Relaxed structures: amorphous Y36Si35Al29 oxide

A learned potential made each cell by melting and quenching, and set its density. DFT then relaxed only the atoms.

A cell of the glass (Al9O50Si10Y11), relaxed in r2SCAN:
80
Lattice="10.1954 0 0 0 10.1954 0 0 0 10.1954" pbc="T T T"
O 6.963 1.964 0.055
Y 9.911 2.817 0.134
O 0.994 9.894 0.107
O 4.31 3.244 0.153
Al 2.162 8.544 0.175
Si 3.2 2.075 0.42
O 2.462 5.515 0.37
Al 4.172 4.961 0.635
O 5.978 5.173 0.896
O 8.134 7.14 0.955
O 6.994 9.783 1.276
Al 7.37 1.324 1.644
O 9.117 1.653 1.83
Al 7.194 5.864 1.872
O 2.679 8.11 1.851
O 2.903 1.821 1.975
O 0.467 4.272 1.965
Al 7.71 8.435 2.099
O 3.748 4.791 2.404
O 8.09 4.505 2.526
Y 1.975 5.855 2.686
O 6.102 1.567 2.852
O 6.706 7.197 2.943
Si 9.567 4.421 3.148
O 8.941 9.124 3.161
Y 0.449 0.867 3.317
Si 3 8.654 3.382
Y 3.967 2.936 3.574
O 4.515 9.241 3.581
O 9.891 5.84 3.925
O 1.775 9.484 3.947
Al 5.692 0.317 3.989
O 9.992 3.247 4.256
O 3.115 7.264 4.287
O 2.015 2.004 4.463
Y 5.431 7.195 4.707
Si 8.517 9.281 4.743
O 6.862 9.403 4.766
O 5.088 4.681 4.893
O 2.213 4.472 5.038
O 4.919 1.419 5.12
O 9.228 0.486 5.171
Si 1.209 3.207 5.178
O 7.478 3.2 5.447
O 7.249 5.887 5.388
Al 8.977 6.311 5.392
O 9.003 8.025 5.604
Si 6.516 4.435 5.699
O 0.691 2.7 6.639
Si 4.639 1.28 6.711
Y 8.678 2.002 6.724
O 9.621 5.381 6.709
O 4.542 7.133 6.822
O 3.605 0.016 6.931
Y 3.746 4.818 6.894
Y 2.544 8.232 6.874
O 3.712 2.571 7.162
O 5.946 4.355 7.21
O 6.026 1.149 7.56
O 0.981 9.447 7.749
O 2.115 6.111 7.835
Y 1.974 1.333 7.953
Si 9.148 5.034 8.182
O 8.53 3.539 8.461
Al 4.776 7.216 8.621
O 9.797 1.157 8.687
O 7.98 5.996 8.721
O 8.796 8.948 9.047
Si 10.161 9.768 9.015
O 4.581 5.535 9.071
O 6.195 8.107 9.13
O 3.416 8.253 9.124
O 0.223 4.938 9.236
Y 6.326 3.877 9.289
Si 1.503 5.995 9.344
Y 5.824 0.117 9.534
Al 7.843 7.564 9.458
O 3.741 0.781 9.784
O 1.818 2.518 9.825
O 0.918 7.383 9.879

A cell of the glass (Al9O52Si11Y11), relaxed in r2SCAN:
83
Lattice="10.3258 0 0 0 10.3258 0 0 0 10.3258" pbc="T T T"
Al 3.762 0.405 0.026
Y 1.16 5.79 0.442
Y 7.199 4.492 0.616
O 9.766 7.264 0.585
Y 0.587 9.222 0.734
O 5.229 5.744 0.942
O 10.102 1.35 1.189
Si 8.282 7.508 1.155
Y 4.184 3.538 1.469
O 4.104 9.901 1.482
O 1.927 7.546 1.622
O 10.259 4.706 1.914
O 8.485 8.902 2.036
O 2.671 5.125 2.096
O 7.768 6.3 2.094
O 6.261 3.776 2.523
O 1.626 10.286 2.454
Si 3.238 0.081 2.742
Si 2.655 6.612 2.728
O 3.675 1.684 2.936
Y 0.184 1.391 3.327
Si 10.056 4.331 3.437
O 4.041 7.067 3.359
O 8.88 3.204 3.544
Y 6.058 6.257 3.458
Si 8.647 9.015 3.676
Al 7.162 3.36 4.008
O 1.055 3.451 4.046
O 9.926 8.078 4.025
O 8.989 0.184 4.054
O 1.751 6.69 4.16
O 3.555 9.75 4.184
O 7.345 8.364 4.4
O 9.763 5.494 4.53
Si 0.254 6.86 4.831
O 6.667 1.903 4.926
O 6.585 4.731 4.938
Y 4.421 1.375 5.003
O 3.653 3.715 5.074
Si 2.114 3.282 5.351
Y 3.335 7.745 5.513
O 2.206 1.656 5.602
O 5.41 7.057 5.554
Al 6.363 8.511 5.834
O 5.4 9.981 6.058
O 0.491 7.14 6.376
Si 7.256 1.896 6.502
O 8.456 2.941 6.503
Y 5.136 4.841 6.597
O 1.351 3.879 6.66
O 3.282 5.98 6.91
O 7.833 0.457 7.082
O 0.217 0.175 7.213
O 5.93 2.457 7.313
O 3.335 9.085 7.382
O 6.386 8.368 7.628
Al 5.054 9.547 7.748
Y 1.908 1.267 7.856
O 3.567 3.295 7.886
Y 9.611 4.002 7.9
Si 9.134 10.114 7.863
Al 2.457 4.804 7.955
O 8.964 8.497 8.023
Al 10.201 7.083 8.058
O 8.656 6.041 8.219
O 0.841 5.393 8.603
Al 7.34 7.219 8.585
O 5.878 5.899 8.701
O 4.831 0.526 8.897
Al 4.822 2.439 8.868
Al 2.698 8.439 8.888
O 0.526 2.384 9.065
O 1.116 7.825 9.143
O 9.149 0.387 9.423
O 3.271 5.297 9.61
O 4.147 7.756 9.586
O 2.281 10.018 9.679
Si 4.648 6.211 9.81
O 8.647 3.12 9.888
Si 9.653 1.846 10.053
O 5.71 3.273 10.111
O 3.465 2.106 10.274
O 7.269 7.672 10.261

A cell of the glass (Al9O52Si11Y11), relaxed in r2SCAN:
83
Lattice="10.3258 0 0 0 10.3258 0 0 0 10.3258" pbc="T T T"
O 6.432 5.234 0.312
O 5.843 10.272 0.378
Si 4.182 0.143 0.521
Si 7.03 3.728 0.617
O 3.446 9.017 0.56
Al 4.819 5.796 0.846
O 0.278 0.013 0.941
O 8.625 3.913 0.887
O 0.913 4.712 1.232
O 3.58 4.637 1.313
Y 0.743 8.158 1.529
O 8.515 1.249 1.623
O 9.411 6.59 1.737
O 6.13 3.093 1.81
O 4.167 0.939 1.925
Al 9.602 4.865 2.01
Si 2.232 5.171 2.083
Y 7.318 7.451 2.051
Si 9.712 0.356 2.251
O 5.179 6.751 2.251
O 2.256 6.745 2.467
Y 6.528 0.919 2.566
Y 4.004 2.859 2.925
O 9.231 9.233 2.87
O 6.264 9.162 3.23
O 2.106 9.495 3.285
O 0.311 1.195 3.415
O 2.281 4.274 3.429
Y 3.948 8.128 3.383
O 9.443 4.211 3.629
O 7.662 6.916 4.106
Si 1.649 0.443 4.178
O 8.102 1.117 4.297
O 5.382 1.952 4.371
O 2.81 1.546 4.487
Al 9.299 2.634 4.549
Y 7.92 8.954 4.813
O 2.854 6.999 5.214
Y 1.438 5.044 5.315
Al 6.789 1.787 5.511
Y 7.947 5.311 5.523
O 7.906 3.158 5.562
O 1.078 10.226 5.596
O 0.32 3.145 5.688
O 3.643 3.893 5.866
O 4.893 8.407 5.855
Al 3.922 2.067 5.965
O 6.643 0 6.079
O 9.959 6.186 6.155
Si 3.727 7.393 6.501
O 4.059 0.318 6.804
O 5.653 2.291 6.846
O 7.706 7.364 6.794
O 9.77 8.771 6.848
Si 5.368 9.687 6.799
O 4.591 6.082 6.982
Si 0.402 10.063 7.065
Si 9.286 7.252 7.219
O 2.394 2.087 7.253
Al 0.665 2.521 7.279
Si 3.718 4.678 7.315
O 9.902 1.093 7.395
O 7.035 4.788 7.56
O 2.155 5.12 7.561
O 3.162 8.094 7.813
Al 2.866 0.652 8.127
Al 6.141 3.383 8.108
O 5.764 9.118 8.284
O 1.467 9.957 8.258
O 4.533 4.023 8.519
Y 6.42 6.557 8.588
O 9.406 6.679 8.694
O 0.144 3.241 8.786
O 7.994 0.057 9.124
Y 0.648 5.337 9.299
O 3.673 0.97 9.591
O 7.018 2.814 9.573
Al 3.117 7.814 9.564
Si 6.774 9.507 9.571
Y 9.21 1.648 9.774
O 4.453 6.71 9.757
O 1.597 7.162 10.083
O 7.137 8.06 10.174

A cell of the glass (Al9O52Si11Y11), relaxed in r2SCAN:
83
Lattice="10.3258 0 0 0 10.3258 0 0 0 10.3258" pbc="T T T"
Y 1.838 0.978 0.084
O 5.66 8.804 0.122
O 2.474 3.162 0.332
Si 5.325 1.753 0.364
Y 7.68 3.942 0.365
O 8.118 6.068 0.353
Si 3.678 4.184 0.56
Si 9.562 6.629 0.713
O 4.088 0.819 0.834
O 5.053 3.339 0.847
O 6.816 1.42 0.866
Y 7.505 9.59 1.06
O 9.41 8.201 1.191
O 1.766 9.618 1.631
O 0.415 1.919 1.65
Y 0.974 4.057 1.706
Y 4.025 9.073 1.705
O 3.084 5.089 1.797
O 10.121 5.896 2.144
Al 0.29 8.966 2.247
O 5.434 6.204 2.48
O 7.406 4.271 2.588
O 6.142 9.118 2.725
O 9.357 10.217 2.672
Si 9.922 1.392 2.918
Al 3.78 6.099 3.063
Si 6.742 5.631 3.208
O 3.233 7.748 3.262
O 8.795 2.343 3.434
O 7.858 6.739 3.572
Al 9.597 6.565 3.711
O 0.193 8.084 3.819
O 1.524 3.589 3.897
O 0.701 1.078 4.147
Al 7.377 3.154 4.093
O 3.373 1.676 4.24
O 6.054 1.996 4.196
Al 6.194 8.84 4.449
Si 1.87 2.173 4.592
O 6.22 4.864 4.579
O 3.544 5.539 4.725
O 4.79 9.954 4.842
Si 4.823 1.262 4.889
O 10.023 5.568 5.095
Y 9.835 9.614 5.348
Y 3.088 8.346 5.402
O 7.636 9.137 5.427
O 5.413 7.494 5.479
Al 5.098 5.747 5.573
O 8.022 3.454 5.759
Y 1.659 4.878 5.93
O 1.732 2.426 6.188
O 1.66 9.815 6.244
Al 8.901 4.897 6.319
O 4.931 1.644 6.491
O 2.199 6.845 6.785
O 7.695 5.958 6.927
O 4.832 4.883 7.089
O 9.762 0.601 7.161
Al 1.307 1.05 7.334
Y 7.295 7.965 7.277
Y 6.598 3.07 7.407
O 9.608 8.395 7.371
O 10.2 4.39 7.49
Al 4.423 0.761 7.939
O 4.999 9.407 7.901
O 2.768 0.765 8.348
Si 9.472 9.781 8.314
O 5.414 7.018 8.537
Si 5.107 5.417 8.607
Y 1.373 7.804 8.577
O 0.699 2.166 8.71
O 8.349 2.87 8.654
Si 9.919 3.331 8.753
O 5.357 1.783 9.035
O 8.034 9.605 9.01
O 6.326 4.518 9.075
Si 4.774 8.414 9.173
O 0.451 9.775 9.277
O 3.857 5.181 9.604
O 3.271 8.291 9.715
O 0.454 6.558 9.996
O 9.899 3.951 10.273

A cell of the glass (Al9O50Si10Y11), relaxed in r2SCAN:
80
Lattice="10.1954 0 0 0 10.1954 0 0 0 10.1954" pbc="T T T"
O 3.37 1.218 0.166
Si 1.744 1.46 0.231
O 5.962 2.483 0.235
O 6.54 7.031 0.342
O 6.673 9.944 0.421
O 3.891 3.961 0.496
O 2.801 6.938 0.591
O 1.313 2.917 0.84
O 9.083 8.589 0.881
Al 7.29 8.477 1.038
O 1.141 0.17 1.122
Y 5.846 4.759 1.15
O 8.928 1.074 1.347
Si 9.76 9.918 1.602
Y 5.289 0.904 1.75
Y 2.512 4.761 1.879
Y 9.459 3.282 2.035
Al 3.76 7.511 1.953
O 0.388 5.214 2.22
O 4.426 5.95 2.326
O 7.708 5.023 2.419
O 4.886 8.78 2.572
Y 9.491 6.978 2.778
O 7.329 8.054 2.823
O 3.496 1.252 2.907
O 2.33 8 2.952
O 5.643 2.68 3.105
O 10.06 9.307 3.076
Y 1.838 0.153 3.544
O 6.568 0.292 3.499
O 0.555 2.073 3.525
Si 6.181 8.909 3.637
Si 7.448 4.805 4.024
Al 4.064 2.426 4.142
O 3.539 4.187 4.067
O 7.887 3.271 4.313
Al 6.729 1.865 4.445
O 5.987 5.317 4.513
Si 2.166 7.535 4.49
O 0.82 6.682 4.647
O 8.615 5.786 4.655
Si 4.395 5.304 4.895
O 3.574 6.79 4.876
Si 1.057 2.464 5.012
O 2.56 1.924 5.132
O 5.957 8.614 5.218
O 0.761 3.951 5.425
O 2.123 8.897 5.369
O 5.22 1.961 5.477
Al 10.113 5.427 5.516
O 7.885 1.012 5.639
O 0.298 1.381 6.05
O 4.363 5.159 6.484
Si 8.972 1.568 6.707
Y 4.079 8.333 6.768
Y 7.394 9.308 6.963
Al 4.775 1.411 7.108
O 3.538 0.152 7.174
O 9.975 5.559 7.218
O 9.53 8.208 7.368
O 8.834 2.94 7.484
Y 1.239 9.851 7.498
O 8.994 0.411 7.875
O 6.231 0.744 7.857
O 5.857 7.892 8.008
O 4.254 2.863 8.089
Al 4.038 4.651 8.082
Si 9.481 6.801 8.145
O 2.354 8.005 8.101
O 7.928 6.426 8.464
O 2.419 5.096 8.619
Y 0.225 3.816 8.787
O 1.147 1.461 8.918
Si 6.408 6.692 8.937
O 5.457 5.375 8.979
Al 2.016 6.717 9.247
O 0.243 6.559 9.436
Y 7.73 1.532 9.542
Al 4.334 2.564 9.8
O 8.842 3.442 10.166

A cell of the glass (Al9O52Si11Y11), relaxed in r2SCAN:
83
Lattice="10.3258 0 0 0 10.3258 0 0 0 10.3258" pbc="T T T"
Al 9.53 4.597 0.08
O 1.97 2.238 0.219
O 0.691 5.561 0.249
Al 0.13 7.203 0.392
O 6.224 7.704 0.444
O 5.744 4.882 0.728
O 8.226 9.466 0.775
Al 5.02 6.476 0.927
Al 7.502 1.09 1.03
O 6.259 2.492 0.991
O 5.997 0.033 1.223
O 1.17 8.312 1.242
Si 2.324 9.481 1.281
Si 6.805 8.931 1.391
O 3.629 3.567 1.458
O 9.235 3.84 1.649
Si 5.25 3.596 1.673
O 9.254 7.054 1.73
O 1.465 0.398 1.945
Al 2.297 2.115 1.964
O 3.571 9.034 2.222
O 8.473 0.994 2.55
Y 9.938 9.415 2.607
O 4.665 6.423 2.652
O 1.113 3.111 3.015
O 6.664 8.698 2.982
Si 9.936 3.782 3.098
O 3.486 1.665 3.212
O 5.636 3.809 3.217
Y 4.971 0.1 3.269
Si 8.932 6.554 3.251
O 7.45 6.006 3.546
Al 5.811 5.47 3.64
O 9.953 5.328 3.72
Y 3.294 7.566 4.064
O 9.082 7.901 4.146
O 1.433 8.77 4.067
Al 8.67 1.277 4.271
O 9.107 3.025 4.356
O 10.162 0.347 4.651
Y 2.416 2.559 4.986
O 4.721 9.019 4.99
O 7.387 0.432 5.162
Y 7.121 8.313 5.246
O 5.4 5.91 5.3
O 2.444 6.031 5.291
Si 1.132 9.816 5.271
O 2.394 0.479 5.537
O 1.018 3.978 6.237
O 4.006 2.989 6.273
Y 9.103 4.336 6.399
Si 1.598 5.488 6.509
O 7.554 6.407 6.65
Si 6.183 5.5 6.65
O 0.988 9.054 6.681
O 0.197 6.283 6.884
O 6.796 4.046 6.971
O 8.628 8.769 7.126
Y 4.126 9.742 7.066
Y 7.503 0.436 7.337
O 8.94 2.272 7.351
Al 10.192 8 7.44
O 6.172 8.978 7.482
Si 4.244 2.371 7.727
O 5.571 1.407 7.767
O 3.439 7.902 7.77
O 2.583 5.445 7.896
O 5.338 6.009 7.995
O 3.022 1.32 8.069
Si 3.783 6.507 8.382
Y 7.548 7.488 8.713
Si 9.582 2.046 8.849
O 0.256 0.807 8.91
O 4.364 3.475 8.908
O 9.814 7.696 9.166
O 10.251 3.459 9.253
Y 6.577 3.641 9.302
Al 1.935 0.922 9.397
O 8.145 5.213 9.476
O 8.171 1.735 9.726
Y 2.441 4.255 9.973
O 3.73 6.349 10.016
O 2.719 9.862 10.098
